Relaxed structures from a DFT study of Ga on Al's site near the interface of amorphous Al2O3 on amorphous InGaZnO4

They can include metastable forms and reference structures, such as a clean host or a free molecule. Learned potentials proposed many of the starting structures, and made any amorphous part.

A periodic cell (Al51Ga21In20O158Zn20, charge +2), relaxed in r2SCAN:
270
Lattice="11 0 0 0 11 0 0 0 25.6374" pbc="T T T"
O 7.575 9.474 0.231
Ga 8.293 3.743 0.29
O 0.274 9.905 0.253
In 2.578 3.946 0.504
Zn 6.929 0.235 0.697
Zn 3.535 0.535 0.678
O 5.708 7.178 0.676
Ga 5.69 5.289 1.089
O 8.97 5.312 1.1
In 3.575 7.507 1.096
O 1.388 7.713 1.149
In 9.409 9.083 1.064
O 5.839 3.222 1.182
In 10.955 6.135 1.173
O 3.838 5.379 1.341
O 9.093 2.709 1.628
Zn 0.01 2.88 1.645
O 3.341 9.81 1.608
O 0.39 0.958 1.745
O 3.07 2.194 1.654
Zn 1.463 9.637 1.855
O 0.926 4.47 2.197
O 5.828 0.292 2.377
O 9.635 7.532 2.545
O 8.785 10.606 2.471
Ga 5.797 2.125 2.59
O 6.389 5.543 2.887
Zn 8.44 5.811 2.956
Ga 10.363 0.293 3.103
O 4.292 7.691 3.109
Ga 2.836 2.024 3.453
Zn 8.859 2.869 3.533
O 0.393 9.721 3.512
In 4.27 9.88 3.501
O 1.042 6.714 3.735
O 7.152 2.114 3.851
O 4.588 2.696 3.906
Zn 4.965 4.702 3.979
Ga 1.325 4.87 3.992
Ga 10.721 7.977 3.987
In 7.365 10.921 4.136
O 2.909 0.364 4.183
O 9.354 4.559 4.253
Zn 2.861 7.123 4.284
In 6.03 7.321 4.307
O 1.627 3.007 4.383
O 10.102 1.471 4.497
O 6.02 9.382 4.479
O 3.194 5.194 4.597
O 7.922 6.892 5.026
Zn 1.596 10.192 5.046
O 2.95 8.833 5.142
Ga 5.698 2.423 5.514
O 8.756 10.069 5.486
O 6.15 4.246 5.574
Zn 0.133 2.942 5.684
O 10.635 8.125 5.793
O 6.556 0.887 5.945
O 0.837 4.91 5.926
In 8.312 4.993 5.972
O 5.047 6.822 6.146
In 2.782 4.071 6.42
In 9.752 0.555 6.494
O 4.127 2.354 6.614
In 8.647 8.248 6.601
O 0.813 10.76 6.738
Zn 0.281 6.542 6.753
O 9.704 2.651 7.034
In 3.862 8.293 6.951
Zn 2.722 0.931 7.107
O 1.49 2.54 7.211
Zn 5.664 5.377 7.342
O 4.123 10.39 7.333
O 9.395 6.3 7.41
O 1.725 7.692 7.622
In 6.331 10.818 7.671
O 7.428 4.44 7.798
O 7.018 8.81 7.802
Ga 0.786 9.302 7.899
O 8.414 0.418 8.146
O 4.006 4.53 8.085
In 8.07 2.546 8.529
Ga 4.391 2.695 8.571
O 10.092 9.061 8.641
O 6.06 1.88 8.657
In 0.213 3.066 8.809
Zn 8.523 5.523 9.04
O 3.305 1.161 9.123
O 4.17 8.311 9.073
O 5.92 6.113 9.226
Ga 3.848 10.215 9.245
O 1.924 9.766 9.357
O 10.912 1.138 9.556
Zn 2.222 7.625 9.588
O 9.402 3.817 9.666
In 6.301 8.157 9.662
O 5.68 10.378 9.813
O 1.643 3.927 10.04
In 9.338 10.918 9.995
Zn 1.616 0.531 10.101
Ga 4.623 5.273 10.22
O 8.298 7.071 10.235
Ga 9.963 7.924 10.162
O 4.502 3.411 10.391
O 0.467 6.944 10.377
Zn 6.095 1.248 10.554
O 8.044 1.499 10.591
O 3.168 6.396 10.742
Ga 2.848 3.023 11.19
O 9.729 9.378 11.334
In 1.174 5.373 11.612
O 2.151 1.422 11.683
In 9.164 2.816 11.747
O 3.41 9.352 11.783
O 5.42 5.883 11.939
Ga 4.231 7.5 11.932
Zn 7.523 6.299 11.973
O 5.92 8.439 11.953
O 5.21 1.206 12.229
O 10.896 3.737 12.287
O 8.134 4.558 12.397
Zn 5.021 10.306 12.392
O 2.821 4.26 12.546
O 10.118 1.07 12.766
Ga 0.939 1.254 13.038
Ga 9.804 8.957 13.148
O 8.323 7.741 13.235
Ga 2.309 9.114 13.283
Zn 4.372 4.918 13.388
O 0.563 8.296 13.405
O 3.28 7.344 13.471
O 0.582 5.652 13.646
Ga 5.939 2.034 13.657
O 7.797 2.199 13.739
Ga 6.717 8.436 13.782
O 1.575 10.757 13.868
O 5.884 3.853 13.956
O 6.271 10.193 14.045
Al 0.067 4.038 14.101
Al 7.762 4.074 14.063
O 1.016 2.545 14.298
Al 0.66 7.028 14.662
O 9.503 9.929 14.66
In 9.303 1.051 14.787
O 9.433 3.834 14.846
O 7.469 5.593 15.032
O 3.173 9.252 15.05
O 5.738 7.612 15.212
O 5.325 1.462 15.343
O 4.14 5.702 15.306
Al 3.679 7.525 15.296
Al 2.007 10.459 15.599
O 2.008 6.805 15.729
O 10.241 7.263 15.657
Al 6.187 10.936 15.652
O 3.083 3.42 15.818
Al 5.83 5.707 15.821
O 0.68 4.287 16.043
Al 8.673 6.501 16.024
Al 1.423 2.539 16.06
Al 2.47 5.072 16.063
O 7.818 0.335 16.215
Al 9.853 8.997 16.183
O 2.271 1.02 16.28
O 8.18 8.23 16.349
O 0.549 9.672 16.314
O 10.546 1.893 16.428
Al 4.604 2.765 16.39
Al 9.807 3.583 16.664
O 5.759 4.099 16.729
O 5.55 9.759 16.783
Al 6.516 8.217 16.928
O 8.079 2.828 17.227
O 8.929 5.166 17.196
O 3.981 7.68 17.282
O 6.615 6.382 17.377
Al 7.275 4.344 17.61
O 2.782 10.202 17.678
Al 7.891 1.175 17.768
O 2.52 5.231 17.841
O 4.316 1.953 17.914
Al 4.223 9.321 17.852
O 1.548 2.587 18.043
Al 1.046 9.626 18.013
Al 2.666 1.076 18.122
Al 2.752 6.895 18.319
O 10.124 9.165 18.358
O 10.324 3.517 18.483
O 1.412 8.006 18.543
O 6.49 0.543 18.648
Al 10.9 1.799 18.644
Al 1.183 4.3 18.639
O 9.327 0.846 18.74
O 6.733 8.502 18.71
O 0.879 0.207 18.812
O 0.119 5.721 18.909
Al 7.162 6.783 19.145
Al 9.438 5.034 19.226
Ga 10.671 7.488 19.245
O 7.455 4.735 19.329
O 8.897 6.819 19.364
Al 5.128 1.531 19.465
O 4.556 9.355 19.641
Al 9.475 10.319 19.604
Al 6.388 9.973 19.792
O 3.345 0.915 19.876
O 3.45 6.749 19.942
O 1.891 4.231 20.34
O 0.452 1.909 20.44
O 5.93 6.386 20.362
O 5.984 2.808 20.463
O 8.008 10.174 20.498
Al 0.99 0.187 20.697
Al 4.84 7.774 20.75
Al 6.148 4.623 20.796
O 5.571 0.36 20.878
O 2.105 9.766 20.86
Al 3.781 10.512 20.939
O 9.765 4.69 20.953
Al 2.96 5.469 21.046
O 0.124 7.478 21.045
O 10.476 10.3 21.021
Al 1.308 2.986 21.478
O 6.204 8.786 21.458
O 4.374 4.574 21.652
Al 6.59 1.66 21.824
Al 0.052 5.744 21.838
Al 1.707 8.193 21.798
O 3.618 8.203 22.034
O 1.817 6.276 22.136
Al 7.599 9.614 22.131
O 8.259 2.33 22.251
O 7.182 4.85 22.308
Al 8.853 4.169 22.396
O 0.987 0.462 22.512
O 2.694 2.439 22.503
O 0.457 3.976 22.641
Al 10.609 10.226 22.846
O 3.874 10.925 22.762
Al 4.139 3.361 22.929
O 6.995 0.098 23.014
O 9.072 9.066 22.974
O 5.609 2.391 23.14
O 9.784 5.931 23.1
Al 2.46 0.833 23.302
O 0.781 8.861 23.281
O 5.025 6.419 23.649
Al 6.586 5.75 23.722
Al 4.152 7.894 23.663
Al 9.279 7.457 23.77
Al 5.353 10.82 23.753
Al 8.69 1.691 23.869
O 9.996 0.511 24.174
O 9.312 3.528 24.2
O 7.583 7.16 24.204
Al 0.1 3.92 24.336
O 5.363 9.114 24.264
O 4.057 3.469 24.697
O 2.826 8.035 24.783
O 2.137 0.516 24.963
Al 5.707 2.632 25.033
Al 1.045 8.394 25.026
O 6.7 4.6 25.108
O 5.197 0.799 25.245
O 7.509 1.946 25.198
O 0.994 5.136 25.223
O 10.269 7.657 25.236
Al 6.561 8.213 25.216
O 0.574 2.561 25.349
Al 0.432 0.73 25.502

A periodic cell (Al51Ga21In20O158Zn20, charge -1, net moment 1 μB), relaxed in r2SCAN:
270
Lattice="11 0 0 0 11 0 0 0 25.6374" pbc="T T T"
O 7.583 9.482 0.194
O 0.283 9.912 0.227
Ga 8.295 3.757 0.31
In 2.565 3.943 0.493
O 5.704 7.181 0.641
Zn 6.964 0.251 0.693
Zn 3.55 0.535 0.675
In 9.414 9.084 1.05
Ga 5.688 5.293 1.073
O 8.961 5.337 1.081
In 3.571 7.511 1.083
O 1.384 7.716 1.121
O 5.837 3.218 1.159
In 10.947 6.138 1.173
O 3.834 5.385 1.29
O 3.071 2.196 1.631
O 9.078 2.667 1.596
Zn 10.984 2.883 1.642
O 3.339 9.801 1.576
O 0.394 0.96 1.728
Zn 1.462 9.638 1.846
O 0.935 4.464 2.165
O 5.81 0.285 2.328
O 8.782 10.607 2.434
O 9.641 7.54 2.525
Ga 5.791 2.114 2.569
O 6.386 5.539 2.851
Zn 8.439 5.814 2.956
Ga 10.358 0.294 3.086
O 4.284 7.688 3.085
Ga 2.83 2.022 3.434
Zn 8.854 2.873 3.509
O 0.39 9.722 3.491
In 4.262 9.871 3.483
O 1.046 6.711 3.687
O 7.159 2.083 3.808
O 4.584 2.677 3.883
Zn 4.984 4.691 3.983
Ga 1.324 4.867 3.97
Ga 10.726 7.972 3.975
O 2.885 0.348 4.13
In 7.371 10.918 4.127
O 9.364 4.553 4.24
O 1.607 3 4.347
Zn 2.865 7.113 4.286
In 6.026 7.312 4.295
O 6.025 9.378 4.434
O 10.093 1.467 4.475
O 3.195 5.181 4.559
O 7.929 6.88 4.987
Zn 1.59 10.186 5.046
O 2.952 8.832 5.129
Ga 5.696 2.421 5.507
O 6.17 4.223 5.526
O 8.765 10.06 5.464
Zn 0.117 2.956 5.665
O 10.65 8.122 5.774
O 6.552 0.878 5.925
O 0.842 4.918 5.894
In 8.291 4.973 5.965
O 5.04 6.821 6.122
In 2.782 4.072 6.402
In 9.757 0.55 6.485
O 4.121 2.344 6.588
In 8.649 8.234 6.58
O 0.82 10.755 6.74
Zn 0.277 6.537 6.757
In 3.866 8.295 6.947
O 9.699 2.65 7.015
Zn 2.717 0.936 7.104
O 1.48 2.541 7.181
O 4.125 10.402 7.322
Zn 5.652 5.397 7.365
O 9.393 6.306 7.392
O 1.728 7.685 7.627
In 6.332 10.829 7.672
O 7.415 4.438 7.796
O 7.018 8.818 7.787
Ga 0.796 9.3 7.913
O 8.414 0.424 8.14
O 3.998 4.523 8.051
In 8.072 2.562 8.514
O 6.056 1.882 8.639
Ga 4.393 2.717 8.555
O 10.105 9.06 8.662
In 0.227 3.072 8.799
Zn 8.516 5.533 9.028
O 3.303 1.185 9.116
O 4.183 8.326 9.06
Ga 3.853 10.222 9.233
O 5.938 6.12 9.26
O 1.937 9.777 9.362
O 10.905 1.154 9.58
Zn 2.245 7.603 9.59
O 9.421 3.827 9.652
In 6.309 8.157 9.654
O 5.668 10.401 9.838
O 1.681 3.917 10.011
In 9.329 10.917 9.996
Zn 1.616 0.542 10.098
O 8.317 7.074 10.25
Ga 9.984 7.916 10.179
Ga 4.691 5.287 10.304
O 4.537 3.419 10.388
O 0.491 6.941 10.414
Zn 6.093 1.287 10.553
O 8.044 1.519 10.589
O 3.204 6.399 10.76
Ga 2.872 3.019 11.181
O 9.754 9.38 11.351
In 1.207 5.338 11.613
O 2.172 1.413 11.688
In 9.197 2.855 11.701
O 3.403 9.349 11.8
O 5.442 5.918 12.001
Zn 7.533 6.275 11.968
Ga 4.237 7.5 11.959
O 5.913 8.474 11.973
O 5.212 1.22 12.242
O 10.958 3.684 12.262
Zn 5.036 10.318 12.341
O 8.124 4.529 12.404
O 2.826 4.229 12.546
O 10.108 1.074 12.774
Ga 0.93 1.288 13.019
Ga 9.803 8.953 13.156
O 8.325 7.734 13.255
Ga 2.302 9.115 13.287
Zn 4.36 4.893 13.401
O 0.56 8.287 13.434
O 3.265 7.353 13.493
Ga 5.928 2.033 13.684
O 0.593 5.622 13.673
O 7.779 2.18 13.792
Ga 6.707 8.434 13.767
O 1.558 10.766 13.857
O 5.869 3.841 14.02
Al 0.059 3.999 14.043
Al 7.756 4.05 14.057
O 6.281 10.193 14.055
O 0.985 2.52 14.343
Al 0.661 7.006 14.671
O 9.507 9.926 14.672
In 9.314 1.056 14.787
O 9.449 3.817 14.848
O 7.476 5.571 15.041
O 3.152 9.253 15.076
O 5.737 7.6 15.211
O 4.128 5.699 15.33
Al 3.666 7.521 15.303
O 5.314 1.441 15.372
Al 1.978 10.468 15.577
O 10.242 7.255 15.668
Al 6.198 10.927 15.655
O 3.077 3.408 15.833
Al 5.827 5.676 15.804
O 1.999 6.797 15.757
Al 8.672 6.493 16.022
Al 1.415 2.529 16.081
O 0.68 4.272 16.128
Al 2.468 5.062 16.078
O 7.828 0.319 16.228
Al 9.851 8.99 16.187
O 2.263 1.006 16.297
O 0.545 9.673 16.325
Al 4.602 2.757 16.398
O 8.179 8.219 16.36
O 10.543 1.875 16.486
Al 9.829 3.585 16.665
O 5.745 4.091 16.759
O 5.55 9.75 16.782
Al 6.505 8.198 16.915
O 8.074 2.822 17.229
O 8.927 5.157 17.196
O 3.982 7.679 17.288
O 6.611 6.369 17.37
Al 7.275 4.338 17.606
O 2.786 10.205 17.72
Al 7.889 1.17 17.769
Al 4.223 9.319 17.85
O 4.31 1.948 17.927
O 2.544 5.223 17.855
Al 1.052 9.624 18.02
Al 2.661 1.069 18.134
O 1.553 2.579 18.062
Al 2.75 6.891 18.319
O 10.125 9.161 18.365
O 10.317 3.512 18.497
O 1.417 8.006 18.543
O 6.485 0.533 18.644
Al 10.887 1.795 18.618
Al 1.162 4.308 18.606
O 6.721 8.491 18.702
O 0.862 0.203 18.814
O 9.311 0.844 18.757
O 0.11 5.733 18.855
Al 7.159 6.774 19.133
Al 9.448 5.042 19.207
O 7.451 4.73 19.325
Ga 10.674 7.481 19.255
O 8.887 6.819 19.354
Al 5.125 1.517 19.469
O 4.556 9.348 19.64
Al 9.477 10.315 19.605
Al 6.384 9.962 19.784
O 3.34 0.908 19.891
O 3.446 6.752 19.945
O 1.866 4.247 20.329
O 5.926 6.379 20.35
O 0.443 1.909 20.434
O 5.994 2.795 20.455
O 8.004 10.157 20.488
Al 0.979 0.194 20.696
Al 4.839 7.765 20.746
Al 6.15 4.615 20.782
O 2.084 9.762 20.849
O 5.571 0.348 20.873
O 9.775 4.706 20.937
Al 3.765 10.488 20.941
Al 2.948 5.47 21.045
O 0.114 7.483 21.044
O 10.461 10.323 21.03
O 6.209 8.77 21.45
Al 1.294 2.997 21.46
O 4.371 4.558 21.619
Al 6.598 1.652 21.82
Al 0.065 5.769 21.821
Al 1.687 8.177 21.783
O 3.618 8.237 22.017
Al 7.597 9.608 22.123
O 8.266 2.332 22.243
O 1.835 6.271 22.158
O 7.188 4.85 22.291
Al 8.871 4.191 22.384
O 0.99 0.464 22.51
O 2.687 2.449 22.484
O 0.442 3.973 22.632
Al 10.611 10.23 22.846
O 3.868 10.933 22.754
Al 4.136 3.363 22.91
O 6.982 0.09 22.994
O 9.069 9.07 22.969
O 5.609 2.397 23.119
O 9.783 5.931 23.086
Al 2.46 0.848 23.295
O 0.781 8.866 23.271
O 5.025 6.419 23.584
Al 4.149 7.889 23.641
Al 6.582 5.751 23.704
Al 5.349 10.818 23.743
Al 9.28 7.457 23.757
Al 8.71 1.724 23.869
O 9.999 0.523 24.165
O 9.312 3.539 24.191
O 7.578 7.164 24.177
O 5.361 9.111 24.242
Al 0.097 3.933 24.329
O 4.051 3.468 24.674
O 2.828 8.034 24.76
O 2.145 0.535 24.955
Al 5.708 2.635 25.016
Al 1.045 8.393 25.012
O 6.695 4.6 25.086
O 5.194 0.805 25.22
O 7.502 1.946 25.169
O 0.988 5.151 25.205
O 10.269 7.664 25.215
Al 6.564 8.22 25.198
O 0.575 2.571 25.334
Al 0.44 0.739 25.499

A periodic cell (Al51Ga21In20O158Zn20), relaxed in r2SCAN:
270
Lattice="11 0 0 0 11 0 0 0 25.6374" pbc="T T T"
O 7.578 9.478 0.22
Ga 8.299 3.75 0.317
O 0.276 9.911 0.251
In 2.571 3.945 0.499
Zn 6.936 0.245 0.679
Zn 3.541 0.535 0.673
O 5.71 7.186 0.668
Ga 5.693 5.297 1.082
O 8.967 5.328 1.1
In 3.575 7.509 1.087
O 1.386 7.714 1.137
In 9.41 9.082 1.061
O 5.841 3.218 1.176
In 10.947 6.137 1.171
O 3.838 5.383 1.314
O 3.072 2.194 1.64
O 9.08 2.662 1.613
Zn 10.986 2.884 1.644
O 3.343 9.805 1.591
O 0.4 0.961 1.745
Zn 1.466 9.637 1.853
O 0.927 4.465 2.184
O 5.821 0.278 2.348
O 9.644 7.535 2.541
O 8.798 10.587 2.476
Ga 5.803 2.109 2.578
O 6.391 5.545 2.87
Zn 8.445 5.806 2.963
Ga 10.37 0.293 3.102
O 4.292 7.691 3.096
Ga 2.839 2.018 3.44
Zn 8.856 2.869 3.519
O 0.403 9.72 3.507
In 4.274 9.873 3.487
O 1.054 6.711 3.712
O 7.164 2.077 3.826
O 4.593 2.672 3.892
Zn 4.987 4.683 3.983
Ga 1.334 4.867 3.978
Ga 10.734 7.972 3.98
O 2.899 0.348 4.147
In 7.381 10.912 4.141
O 9.35 4.547 4.264
Zn 2.874 7.112 4.289
In 6.029 7.313 4.3
O 1.627 2.999 4.367
O 10.103 1.459 4.499
O 6.03 9.378 4.455
O 3.203 5.179 4.568
O 7.924 6.887 5.011
O 2.96 8.829 5.139
Zn 1.603 10.183 5.051
Ga 5.706 2.413 5.513
O 6.17 4.22 5.536
O 8.764 10.062 5.499
Zn 0.12 2.946 5.671
O 10.646 8.116 5.78
O 6.575 0.881 5.946
O 0.845 4.905 5.904
In 8.278 4.98 5.975
O 5.047 6.819 6.127
In 2.786 4.045 6.39
In 9.763 0.545 6.512
O 4.131 2.326 6.592
In 8.659 8.232 6.603
O 0.82 10.743 6.74
Zn 0.281 6.531 6.75
In 3.874 8.291 6.95
O 9.708 2.635 7.032
Zn 2.73 0.927 7.114
O 1.485 2.524 7.187
O 4.134 10.394 7.323
Zn 5.644 5.389 7.374
O 9.396 6.297 7.398
O 1.731 7.681 7.623
In 6.345 10.821 7.682
O 7.42 4.432 7.804
O 7.025 8.806 7.799
Ga 0.8 9.293 7.915
O 3.991 4.511 8.035
O 8.424 0.415 8.168
In 8.076 2.557 8.529
O 6.063 1.882 8.65
Ga 4.398 2.715 8.561
O 10.107 9.051 8.649
In 0.233 3.058 8.807
Zn 8.523 5.524 9.04
O 3.319 1.17 9.119
O 4.188 8.319 9.056
Ga 3.864 10.213 9.236
O 5.93 6.112 9.263
O 1.944 9.766 9.357
O 10.932 1.119 9.532
Zn 2.244 7.593 9.587
O 9.429 3.818 9.656
In 6.304 8.146 9.664
O 5.69 10.389 9.817
O 1.675 3.922 10.01
In 9.346 10.939 10.031
Zn 1.635 0.529 10.105
O 8.312 7.076 10.241
Ga 9.979 7.916 10.171
Ga 4.691 5.288 10.328
O 4.527 3.424 10.385
O 0.481 6.934 10.397
Zn 6.096 1.271 10.557
O 8.048 1.525 10.595
O 3.202 6.404 10.761
Ga 2.865 3.029 11.188
O 9.741 9.378 11.341
In 1.189 5.338 11.619
O 2.167 1.42 11.682
In 9.185 2.859 11.734
O 3.405 9.36 11.794
O 5.439 5.925 12.009
Zn 7.532 6.291 11.982
Ga 4.235 7.507 11.962
O 5.914 8.477 11.961
O 5.213 1.218 12.236
O 10.957 3.676 12.275
O 8.121 4.546 12.401
Zn 5.02 10.32 12.382
O 2.822 4.243 12.544
O 10.103 1.053 12.746
Ga 0.923 1.288 13.014
O 8.321 7.752 13.243
Ga 9.802 8.967 13.158
Ga 2.298 9.121 13.286
Zn 4.352 4.898 13.419
O 0.554 8.295 13.42
O 3.259 7.363 13.49
Ga 5.931 2.038 13.678
O 0.567 5.636 13.658
O 7.786 2.187 13.76
Ga 6.706 8.44 13.774
O 1.558 10.77 13.851
O 5.87 3.843 14.01
Al 0.061 4.008 14.069
Al 7.749 4.064 14.057
O 6.27 10.197 14.055
O 0.972 2.509 14.341
Al 0.65 7.014 14.664
O 9.504 9.938 14.672
In 9.313 1.066 14.785
O 9.435 3.812 14.847
O 7.471 5.589 15.035
O 3.152 9.263 15.07
O 5.733 7.611 15.211
O 4.126 5.709 15.328
Al 3.66 7.53 15.306
O 5.313 1.45 15.363
Al 1.979 10.476 15.576
O 1.992 6.802 15.743
O 10.234 7.266 15.663
Al 6.19 10.935 15.659
O 3.074 3.417 15.825
Al 5.825 5.692 15.811
Al 8.666 6.503 16.027
Al 1.413 2.534 16.077
O 0.673 4.279 16.081
Al 2.46 5.069 16.075
O 7.821 0.333 16.222
Al 9.848 9.001 16.193
O 2.264 1.014 16.294
O 0.544 9.681 16.321
Al 4.599 2.767 16.395
O 8.173 8.233 16.356
O 10.538 1.882 16.484
Al 9.814 3.586 16.667
O 5.745 4.102 16.753
O 5.545 9.757 16.785
Al 6.504 8.211 16.922
O 8.069 2.828 17.233
O 8.921 5.163 17.194
O 3.972 7.684 17.288
O 6.61 6.382 17.371
Al 7.27 4.344 17.612
O 2.783 10.213 17.718
Al 7.885 1.175 17.77
O 4.31 1.958 17.924
O 2.528 5.229 17.851
Al 4.218 9.324 17.855
Al 1.05 9.632 18.017
Al 2.661 1.078 18.133
O 1.549 2.589 18.055
Al 2.743 6.895 18.325
O 10.12 9.168 18.36
O 10.317 3.521 18.495
O 1.413 8.015 18.546
O 6.482 0.54 18.648
Al 10.884 1.8 18.619
Al 1.163 4.311 18.629
O 6.717 8.499 18.708
O 0.861 0.209 18.815
O 9.309 0.849 18.757
O 0.112 5.737 18.871
Al 7.157 6.781 19.139
Al 9.447 5.05 19.211
O 7.447 4.74 19.329
Ga 10.672 7.489 19.261
O 8.886 6.827 19.353
Al 5.124 1.529 19.47
O 4.552 9.355 19.646
Al 9.473 10.32 19.605
Al 6.38 9.971 19.789
O 3.341 0.919 19.889
O 3.442 6.754 19.949
O 1.873 4.246 20.341
O 0.444 1.915 20.434
O 5.925 6.388 20.36
O 5.99 2.805 20.463
O 8.002 10.162 20.493
Al 0.976 0.198 20.697
Al 4.834 7.773 20.75
Al 6.149 4.625 20.791
O 5.57 0.358 20.88
O 9.77 4.714 20.942
O 2.086 9.771 20.86
Al 3.765 10.503 20.941
O 10.459 10.324 21.031
Al 2.947 5.476 21.057
O 0.109 7.493 21.052
Al 1.292 2.997 21.469
O 6.201 8.781 21.461
O 4.371 4.57 21.638
Al 6.597 1.661 21.824
Al 0.059 5.776 21.824
Al 1.686 8.181 21.789
O 3.613 8.226 22.027
Al 7.596 9.613 22.127
O 1.827 6.272 22.165
O 8.266 2.338 22.253
O 7.188 4.854 22.304
Al 8.873 4.193 22.391
O 0.981 0.472 22.515
O 2.684 2.452 22.499
O 0.43 3.968 22.638
Al 10.607 10.232 22.847
O 3.865 10.935 22.759
Al 4.136 3.366 22.919
O 6.986 0.097 23.005
O 9.066 9.074 22.978
O 5.608 2.399 23.131
O 9.785 5.932 23.099
Al 2.453 0.846 23.299
O 0.779 8.871 23.284
O 5.027 6.425 23.627
Al 6.584 5.753 23.717
Al 4.147 7.894 23.652
Al 5.347 10.822 23.743
Al 9.28 7.46 23.764
Al 8.704 1.718 23.876
O 9.996 0.521 24.18
O 9.31 3.537 24.21
O 7.582 7.164 24.195
Al 0.097 3.929 24.335
O 5.359 9.117 24.257
O 4.054 3.471 24.688
O 2.828 8.041 24.776
O 2.137 0.525 24.96
Al 5.709 2.64 25.025
Al 1.044 8.398 25.021
O 6.698 4.603 25.105
O 5.192 0.805 25.23
O 7.5 1.945 25.184
O 0.992 5.143 25.218
O 10.268 7.664 25.229
Al 6.561 8.218 25.207
O 0.576 2.569 25.348
Al 0.434 0.737 25.506
